Relaxed surfaces of Co8Ge8RuTe7 (P1)

Miller indices refer to the conventional cell with roughly a = 6.2 Å, b = 6.2 Å, c = 11.1 Å, alpha = 90.0°, beta = 90.0°, gamma = 90.0°. A slab's termination, or an adsorbate's site, needn't be the most stable one. Unless it was free, the lattice is the bulk crystal's, which may come from another functional.

A (010) slab (32 Co, 32 Ge, 4 Ru and 28 Te atoms, net moment 1.2 μB), relaxed in r2SCAN with the first 38 atoms held:
96
Lattice="12.2843 0 0 6.0909 11.0234 0 0 0 26.7813" pbc="T T F"
Co 3.137 1.152 11.243
Co 9.279 1.152 11.243
Te 9.968 7.322 11.816
Te 16.111 7.322 11.816
Te 6.893 9.001 11.816
Te 13.035 9.001 11.816
Te 5.468 1.834 11.996
Te 11.61 1.834 11.996
Te 2.408 3.492 11.965
Te 8.55 3.492 11.965
Co 6.179 6.61 12.534
Co 12.322 6.61 12.534
Co 9.238 9.697 12.575
Co 15.38 9.697 12.575
Ge 2.159 0.679 13.314
Ge 8.301 0.679 13.314
Ge 5.324 4.573 13.391
Ge 11.466 4.573 13.391
Ge 8.216 6.134 13.576
Ge 14.358 6.134 13.576
Ge 11.32 10.173 13.587
Ge 17.462 10.173 13.587
Co 6.243 1.189 14.319
Co 12.385 1.189 14.319
Co 3.022 4.146 14.351
Co 9.165 4.146 14.351
Te 5.47 7.347 14.889
Te 11.612 7.347 14.889
Te 8.537 8.978 14.921
Te 14.679 8.978 14.921
Ru 6.939 3.472 14.995
Ru 13.081 3.472 14.995
Te 3.887 1.84 15.099
Te 10.03 1.84 15.099
Co 9.284 6.6 15.628
Co 15.427 6.6 15.628
Co 6.199 9.705 15.66
Co 12.341 9.705 15.66
Ge 11.649 10.422 7.436
Ge 0.258 0.287 7.689
Te 8.634 1.798 7.796
Ge 14.011 5.392 7.791
Ge 7.475 5.719 7.785
Ru 13.253 2.518 8.241
Ge 11.187 3.502 8.158
Co 6.207 1.353 8.422
Co 9.028 4.146 8.473
Te 11.548 7.318 8.517
Te 5.349 7.528 8.513
Te 14.598 8.958 8.532
Te 8.514 9.068 8.544
Te 3.668 2.027 8.823
Ru 6.673 3.668 8.979
Co 10.87 1.196 9.242
Co 9.193 6.631 9.376
Co 15.391 6.636 9.38
Co 6.174 9.799 9.434
Co 12.301 9.687 9.467
Co 14.528 4.14 9.629
Ge 4.514 4.766 9.686
Ge 1.087 0.851 10.136
Ge 7.231 0.602 10.288
Ge 10.308 4.757 10.28
Ge 16.243 10.131 10.315
Ge 7.077 6.205 10.389
Ge 13.259 6.167 10.359
Ge 10.174 10.177 10.391
Co 12.373 4.123 11.159
Co 6.239 4.157 11.21
Ge 4.167 4.52 16.405
Ge 1.057 0.819 16.462
Ge 7.147 0.911 16.465
Ge 10.269 4.553 16.498
Ge 7.403 5.69 16.488
Ge 13.564 5.743 16.565
Ge 10.48 10.357 16.83
Ge 16.641 10.389 16.775
Co 12.454 3.877 17.219
Co 5.335 6.441 17.236
Co 11.471 6.504 17.212
Co 6.306 3.874 17.304
Co 8.333 9.726 17.306
Co 14.463 9.827 17.322
Co 3.184 1.179 17.448
Co 9.313 1.149 17.468
Te 9.255 7.45 18.047
Te 15.419 7.407 18.052
Te 6.2 8.712 18.102
Te 12.334 8.812 18.186
Te 2.463 3.462 18.379
Te 8.607 3.459 18.392
Te 5.458 1.736 18.517
Te 11.62 1.753 18.466
Ge 2.002 0.178 19.142
Ge 5.166 5.015 19.061
Ge 8.088 0.294 19.211
